Relaxed structures: Fm-3m Ir2P(100) on P42/nmc ZrO2(001)

4 cells of Ir2P(100) on 5 of ZrO2(001), with [01-1] along [120]; the film is strained by +2.8% and +2.8% in the plane and −0.7% along its normal. The learned potential PET-MAD placed the film on the substrate, for up to three pairs of terminations. DFT then relaxed up to 6 Å on each side of the interface, with the rest of the substrate held and the rest of the film rigid, and the same atoms of each slab alone.

The interface (40 Ir, 70 O, 20 P and 35 Zr atoms), relaxed in r2SCAN+rVV10:
165
Lattice="3.5958 7.1917 0 -7.1917 3.5958 0 0 0 44.8" pbc="T T F"
O -5.412 3.603 6.663
O -1.817 3.603 6.663
O 1.779 3.603 6.663
O -1.817 7.199 6.663
O 1.779 7.199 6.663
Zr -1.815 1.804 7.611
Zr -5.41 5.4 7.611
Zr -1.815 5.4 7.611
Zr 1.781 5.4 7.611
Zr -1.815 8.995 7.611
O -3.612 1.808 8.548
O -0.016 1.808 8.548
O -3.612 5.404 8.548
O -0.016 5.404 8.548
O -3.612 9 8.548
O -5.41 3.605 9.28
O -1.815 3.605 9.28
O 1.781 3.605 9.28
O -1.815 7.201 9.28
O 1.781 7.201 9.28
Zr -3.615 3.597 10.251
Zr -0.019 3.597 10.251
Zr -3.615 7.193 10.251
Zr -0.019 7.193 10.251
Zr 3.577 7.193 10.251
O -0.006 1.799 11.256
O -3.602 5.395 11.256
O -0.006 5.395 11.256
O -3.602 8.991 11.256
O -0.006 8.991 11.256
O -5.395 3.596 11.86
O -1.799 3.596 11.86
O 1.796 3.596 11.86
O -1.8 7.192 11.86
O 1.796 7.192 11.86
Zr -1.798 1.798 12.87
Zr -5.394 5.394 12.87
Zr -1.798 5.394 12.87
Zr 1.798 5.394 12.87
Zr -1.798 8.99 12.87
O -3.596 1.798 13.911
O 0 1.798 13.911
O -3.596 5.394 13.911
O 0 5.394 13.911
O -3.596 8.99 13.911
O -5.394 3.596 14.429
O -1.798 3.596 14.429
O 1.798 3.596 14.429
O -1.798 7.192 14.429
O 1.798 7.192 14.429
Zr 0 0 15.471
Zr -3.596 3.596 15.471
Zr 0 3.596 15.471
Zr -3.596 7.192 15.471
Zr 0 7.192 15.471
O -3.596 1.798 16.512
O 0 1.798 16.512
O -3.596 5.394 16.512
O 0 5.394 16.512
O -3.596 8.99 16.512
O -5.394 3.596 17.03
O -1.798 3.596 17.03
O 1.798 3.596 17.03
O -1.798 7.192 17.03
O 1.798 7.192 17.03
Zr -1.798 1.798 18.071
Zr -5.394 5.394 18.071
Zr -1.798 5.394 18.071
Zr 1.798 5.394 18.071
Zr -1.798 8.99 18.071
O 0.003 1.787 19.09
O -3.593 5.393 19.083
O -0.005 5.393 19.102
O -3.592 8.993 19.08
O 0.001 8.979 19.107
O -1.793 3.585 19.649
O 1.794 3.595 19.635
O -5.376 3.587 19.682
O -1.803 7.194 19.687
O 1.797 7.187 19.686
Zr -3.561 3.577 20.679
Zr 0.002 3.599 20.694
Zr -3.632 7.188 20.666
Zr -0.01 7.211 20.691
Zr -3.584 10.766 20.679
O -3.645 8.971 21.639
O -3.545 1.806 21.715
O -0.006 1.781 21.668
O -3.589 5.378 21.651
O 0.068 5.414 21.69
O -1.711 3.638 22.291
O -5.403 7.153 22.264
O -5.464 3.553 22.372
O -1.662 7.202 22.385
O 1.829 7.205 22.414
Zr -5.347 5.369 23.23
Zr -1.72 1.83 23.305
Zr -1.703 5.42 23.304
Zr 1.829 5.37 23.257
Zr -1.685 8.992 23.424
O -3.434 2.456 24.144
O -3.549 5.493 24.116
O -3.602 8.532 24.071
O 0.088 2.056 24.197
O 0.056 4.986 24.225
Ir -4.211 8.508 26.041
Ir 0.417 1.506 26.124
Ir -5.481 2.846 26.092
Ir -2.866 2.917 26.093
Ir -3.848 5.698 26.125
Ir 1.441 7.299 26.058
Ir -1.679 7.39 26.098
Ir -0.179 5.14 26.236
P -2.094 4.677 27.383
P -3.808 10.303 27.424
P -5.462 6.545 27.482
P -0.056 8.384 27.494
Ir -0.058 3.813 28.671
Ir -0.942 6.45 28.653
Ir -4.562 8.356 28.719
Ir -1.876 9.154 28.741
Ir -2.761 2.944 28.779
Ir -6.359 4.689 28.772
Ir -3.675 5.651 28.785
Ir 1.695 7.454 28.789
P 0.851 5.578 30.14
P -0.94 2.021 30.165
P -4.548 3.802 30.164
P -2.765 7.394 30.151
Ir -2.735 2.89 31.478
Ir -0.038 3.789 31.478
Ir -6.331 4.688 31.478
Ir -3.634 5.587 31.478
Ir -0.938 6.486 31.478
Ir 1.759 7.385 31.478
Ir -4.533 8.284 31.478
Ir -1.836 9.183 31.478
P -1.836 4.688 32.85
P -5.432 6.486 32.85
P -0.039 8.284 32.85
P -3.634 10.082 32.85
Ir -2.734 2.887 34.213
Ir -0.037 3.787 34.212
Ir -6.33 4.685 34.213
Ir -3.633 5.585 34.212
Ir -0.936 6.483 34.213
Ir 1.761 7.383 34.212
Ir -4.532 8.281 34.213
Ir -1.835 9.181 34.212
P -0.935 1.989 35.56
P -4.531 3.787 35.56
P 0.863 5.585 35.56
P -2.733 7.383 35.56
Ir -2.732 2.885 36.956
Ir -0.035 3.784 36.955
Ir -6.327 4.683 36.956
Ir -3.631 5.582 36.955
Ir -0.934 6.481 36.956
Ir 1.762 7.38 36.955
Ir -4.529 8.279 36.956
Ir -1.833 9.178 36.955
P -1.834 4.683 38.136
P -5.43 6.481 38.136
P -0.036 8.279 38.136
P -3.632 10.077 38.136

The strained slab of Fm-3m Ir2P(100) alone (40 Ir and 20 P atoms), relaxed in r2SCAN+rVV10:
60
Lattice="3.5958 7.1917 0 -7.1917 3.5958 0 0 0 25.6" pbc="T T F"
Ir 0.071 1.164 6.779
Ir -3.106 2.623 6.753
Ir -2.083 9.78 6.806
Ir 1.393 7.16 6.896
Ir -4.662 8.277 6.861
Ir -4.523 5.355 6.952
Ir -0.313 5.185 7.18
P 0.831 3.194 7.402
Ir -2.395 7.122 7.41
P -2.459 4.592 7.692
P -0.172 8.19 8.177
P -3.816 10.093 8.249
Ir -2.741 2.913 9.426
Ir -6.314 4.677 9.449
Ir -3.589 5.675 9.427
Ir -1.869 9.156 9.433
Ir -0.014 3.779 9.451
Ir -0.866 6.433 9.506
Ir 1.727 7.44 9.529
Ir -4.548 8.282 9.501
P -0.882 2.02 10.817
P -4.49 3.799 10.812
P 0.943 5.548 10.886
P -2.705 7.385 10.878
Ir -2.666 2.877 12.181
Ir 0.031 3.776 12.181
Ir -6.262 4.675 12.181
Ir -3.565 5.574 12.181
Ir -0.868 6.473 12.181
Ir 1.829 7.372 12.181
Ir -4.464 8.271 12.181
Ir -1.767 9.17 12.181
P -1.767 4.675 13.554
P -5.363 6.473 13.554
P 0.031 8.271 13.554
P -3.565 10.069 13.554
Ir -2.665 2.874 14.916
Ir 0.033 3.774 14.915
Ir -6.261 4.672 14.916
Ir -3.563 5.572 14.915
Ir -0.867 6.47 14.916
Ir 1.831 7.369 14.915
Ir -4.463 8.268 14.916
Ir -1.765 9.167 14.915
P -0.866 1.976 16.263
P -4.462 3.774 16.263
P 0.932 5.572 16.263
P -2.664 7.37 16.263
Ir -2.662 2.872 17.659
Ir 0.034 3.771 17.658
Ir -6.258 4.67 17.659
Ir -3.562 5.569 17.658
Ir -0.864 6.468 17.659
Ir 1.832 7.367 17.658
Ir -4.46 8.266 17.659
Ir -1.764 9.165 17.658
P -1.764 4.67 18.839
P -5.36 6.468 18.839
P 0.034 8.266 18.839
P -3.562 10.064 18.839

The interface (40 Ir, 70 O, 20 P and 35 Zr atoms), relaxed in r2SCAN+rVV10:
165
Lattice="3.5958 7.1917 0 -7.1917 3.5958 0 0 0 44.8" pbc="T T F"
O -5.412 3.603 6.709
O -1.817 3.603 6.709
O 1.779 3.603 6.709
O -1.817 7.199 6.709
O 1.779 7.199 6.709
Zr -1.815 1.804 7.656
Zr -5.41 5.4 7.656
Zr -1.815 5.4 7.656
Zr 1.781 5.4 7.656
Zr -1.815 8.995 7.656
O -3.612 1.808 8.594
O -0.016 1.808 8.594
O -3.612 5.404 8.594
O -0.016 5.404 8.594
O -3.612 9 8.594
O -5.41 3.605 9.326
O -1.815 3.605 9.326
O 1.781 3.605 9.326
O -1.815 7.201 9.326
O 1.781 7.201 9.326
Zr -3.615 3.597 10.296
Zr -0.019 3.597 10.296
Zr -3.615 7.193 10.296
Zr -0.019 7.193 10.296
Zr 3.577 7.193 10.296
O -0.006 1.799 11.301
O -3.602 5.395 11.301
O -0.006 5.395 11.301
O -3.602 8.991 11.301
O -0.006 8.991 11.301
O -5.395 3.596 11.906
O -1.799 3.596 11.906
O 1.796 3.596 11.906
O -1.8 7.192 11.906
O 1.796 7.192 11.906
Zr -1.798 1.798 12.916
Zr -5.394 5.394 12.916
Zr -1.798 5.394 12.916
Zr 1.798 5.394 12.916
Zr -1.798 8.99 12.916
O -3.596 1.798 13.957
O 0 1.798 13.957
O -3.596 5.394 13.957
O 0 5.394 13.957
O -3.596 8.99 13.957
O -5.394 3.596 14.475
O -1.798 3.596 14.475
O 1.798 3.596 14.475
O -1.798 7.192 14.475
O 1.798 7.192 14.475
Zr 0 0 15.516
Zr -3.596 3.596 15.516
Zr 0 3.596 15.516
Zr -3.596 7.192 15.516
Zr 0 7.192 15.516
O -3.596 1.798 16.557
O 0 1.798 16.557
O -3.596 5.394 16.557
O 0 5.394 16.557
O -3.596 8.99 16.557
O -5.394 3.596 17.076
O -1.798 3.596 17.076
O 1.798 3.596 17.076
O -1.798 7.192 17.076
O 1.798 7.192 17.076
Zr -1.798 1.798 18.117
Zr -5.394 5.394 18.117
Zr -1.798 5.394 18.117
Zr 1.798 5.394 18.117
Zr -1.798 8.99 18.117
O 0.006 1.772 19.125
O -3.596 5.34 19.115
O 0.006 8.975 19.123
O 0.002 5.428 19.166
O -3.607 8.987 19.153
O -5.384 3.562 19.715
O -1.755 3.596 19.703
O 1.795 3.598 19.703
O -1.825 7.194 19.659
O 1.807 7.202 19.822
Zr -3.563 3.603 20.699
Zr -0.067 7.192 20.683
Zr -3.62 7.275 20.749
Zr -7.153 3.631 20.764
Zr 0.029 3.625 20.761
O -3.546 1.779 21.676
O 0.094 1.834 21.687
O -3.523 5.419 21.656
O 0.172 5.441 21.812
O -3.564 9.037 21.779
O -1.752 7.217 22.249
O -1.776 3.63 22.332
O -5.327 3.624 22.376
O -5.253 7.262 22.383
O 2.115 7.216 22.809
Zr -1.878 5.444 23.226
Zr -1.627 9.008 23.261
Zr -5.329 5.423 23.368
Zr -1.671 1.938 23.502
Zr 1.824 5.39 23.454
O 0.17 2.45 24.142
O -3.467 5.522 24.224
O -0.015 8.974 24.218
O -0.104 5.915 24.36
O -3.436 8.441 24.351
P -5.387 4.392 25.974
P -0.049 6.196 25.998
P -3.538 8.085 25.979
P -1.822 2.675 26.077
Ir 1.802 5.336 26.955
Ir -4.518 6.275 27.102
Ir -1.796 7.14 27.077
Ir 0.915 7.987 27.144
Ir 0.006 1.726 27.197
Ir -3.609 3.555 27.217
Ir -0.901 4.445 27.195
Ir -2.684 9.832 27.178
P 0.91 3.532 28.585
P -2.712 5.354 28.607
P 2.712 7.15 28.6
P -0.876 8.94 28.615
Ir 0.012 1.756 29.947
Ir -0.893 4.457 29.946
Ir 1.807 5.345 29.851
Ir -4.482 6.25 29.917
Ir -1.79 7.148 29.901
Ir 0.909 8.041 29.927
Ir -2.685 9.84 29.943
Ir -3.585 3.55 29.96
P -1.786 2.654 31.283
P -5.382 4.452 31.283
P 0.012 6.25 31.283
P -3.584 8.048 31.283
Ir 0.012 1.755 32.656
Ir -3.584 3.553 32.656
Ir -0.887 4.452 32.656
Ir 1.81 5.351 32.656
Ir -4.483 6.25 32.656
Ir -1.786 7.149 32.656
Ir 0.911 8.048 32.656
Ir -2.685 9.846 32.656
P 0.91 3.555 34.02
P -2.686 5.353 34.02
P 2.708 7.151 34.02
P -0.888 8.949 34.02
Ir 0.012 1.756 35.374
Ir -3.584 3.553 35.374
Ir -0.886 4.454 35.373
Ir 1.81 5.351 35.374
Ir -4.482 6.252 35.373
Ir -1.786 7.149 35.374
Ir 0.912 8.05 35.373
Ir -2.684 9.848 35.373
P -1.778 2.659 36.81
P -5.374 4.457 36.81
P 0.02 6.255 36.81
P -3.576 8.053 36.81
Ir 0.028 1.76 38.017
Ir -3.568 3.558 38.017
Ir -0.867 4.449 38.017
Ir 1.825 5.356 38.017
Ir -4.463 6.247 38.017
Ir -1.77 7.154 38.017
Ir 0.931 8.045 38.017
Ir -2.665 9.843 38.017

The strained slab of Fm-3m Ir2P(100) alone (40 Ir and 20 P atoms), relaxed in r2SCAN+rVV10:
60
Lattice="3.5958 7.1917 0 -7.1917 3.5958 0 0 0 25.6" pbc="T T F"
P -1.77 2.652 6.826
P -5.366 4.45 6.826
P 0.028 6.248 6.826
P -3.568 8.046 6.827
Ir 0.028 1.754 7.954
Ir -3.568 3.551 7.954
Ir -0.872 4.45 7.954
Ir 1.825 5.349 7.955
Ir -4.467 6.248 7.954
Ir -1.77 7.147 7.955
Ir 0.927 8.046 7.954
Ir -2.67 9.844 7.954
P 0.926 3.553 9.407
P -2.67 5.351 9.407
P 2.724 7.149 9.407
P -0.872 8.947 9.407
Ir 0.026 1.756 10.714
Ir -3.57 3.555 10.714
Ir -0.873 4.453 10.714
Ir 1.824 5.352 10.714
Ir -4.469 6.251 10.714
Ir -1.772 7.15 10.714
Ir 0.925 8.049 10.714
Ir -2.67 9.847 10.714
P -1.772 2.656 12.08
P -5.368 4.454 12.08
P 0.025 6.252 12.08
P -3.571 8.05 12.08
Ir 0.025 1.757 13.453
Ir -3.57 3.555 13.453
Ir -0.874 4.454 13.453
Ir 1.823 5.353 13.453
Ir -4.469 6.252 13.453
Ir -1.772 7.151 13.453
Ir 0.924 8.05 13.453
Ir -2.671 9.848 13.453
P 0.923 3.557 14.816
P -2.672 5.355 14.816
P 2.721 7.153 14.816
P -0.875 8.951 14.816
Ir 0.026 1.757 16.171
Ir -3.57 3.555 16.171
Ir -0.873 4.456 16.17
Ir 1.824 5.353 16.171
Ir -4.469 6.254 16.17
Ir -1.772 7.151 16.171
Ir 0.925 8.052 16.17
Ir -2.671 9.85 16.17
P -1.765 2.661 17.607
P -5.361 4.459 17.607
P 0.033 6.257 17.607
P -3.562 8.055 17.607
Ir 0.041 1.762 18.814
Ir -3.555 3.56 18.814
Ir -0.854 4.451 18.813
Ir 1.839 5.358 18.814
Ir -4.449 6.249 18.813
Ir -1.757 7.156 18.814
Ir 0.944 8.047 18.813
Ir -2.652 9.845 18.813
